Relaxed crystal structures

CrGe2O6 (Cmmm), relaxed in r2SCAN+U:
{"group": "Cmmm", "cell": {"a": 18.797, "b": 6.247, "c": 2.88}, "sites": [["Cr", "2a", 0, 0, 0], ["Cr", "2c", 0.5, 0, 0.5], ["Ge", "4h", 0.1671, 0, 0.5], ["Ge", "4g", 0.333, 0, 0], ["O", "4g", 0.1033, 0, 0], ["O", "4g", 0.2319, 0, 0], ["O", "4g", 0.4346, 0, 0], ["O", "8q", 0.1667, 0.3059, 0.5], ["O", "4j", 0, 0.1963, 0.5]]}
